Ti3NbPd8 (Immm)

This crystal was modelled from NbPt2 (I4/mmm; itself a constructed crystal) by replacing Pt by Pd, then replacing 75% of the Nb by Ti in an ordered pattern.

How was it computed?
We optimised the atoms and lattice with plane-wave r2SCAN, keeping the symmetry. For comparison we relaxed it with PBEsol and the machine-learned potential PET-MAD-S 1.6.

Computing times, on virtual CPUs of a shared AMD EPYC server
Method | k-points | One run
r2SCAN | 7×7×7 | 1.8 min on 1 CPU
PBEsol | 7×7×7 | 79 s on 1 CPU
r2SCAN+SOC | 7×7×7 | 95 s on 8 CPUs
PET-MAD-S 1.6 | n/a | under 1 s on 1 CPU
One run is the wall time to compute the 12-atom cell from scratch, at fixed geometry with those k-points, plus any analysis of its bands, orbitals and charges, which differs between methods.

The density of states is a broadened average over interpolated bands, and can be 20% or more from the value at the Fermi level itself.

Where are the atoms?
The crystal is orthorhombic (Immm). Its primitive cell in extended XYZ format, in Å:
12
Lattice="3.2907 3.2907 0 4.9298 -1.6392 -4.276 -4.9298 1.6392 -4.276" pbc="T T T"
Nb 0 0 0
Ti -1.622 1.622 -4.276
Ti 1.645 1.645 -4.276
Ti 4.913 1.669 -4.276
Pd 1.645 1.645 -1.363
Pd 0.012 3.278 -5.637
Pd 0 0 -5.638
Pd 3.278 0.012 -5.637
Pd 3.278 0.012 -2.915
Pd 1.645 1.645 -7.189
Pd 0.012 3.278 -2.915
Pd 0 0 -2.914

What does the calculation predict?
Method | Formation energy (eV/atom) | Volume per atom (Å³) | Density of states within 0.4 eV of E_F (states/eV per atom)
r2SCAN | −0.600 | 15.41 | 0.52
PBEsol | −0.586 | 15.09 | 0.58
PET-MAD-S 1.6 | −0.596 | 15.44 | n/a

It has no band gap in r2SCAN.

What is known of its stability?
At 0 K, r2SCAN finds it unstable, with imaginary vibration at the zone centre (down to 28i cm⁻¹).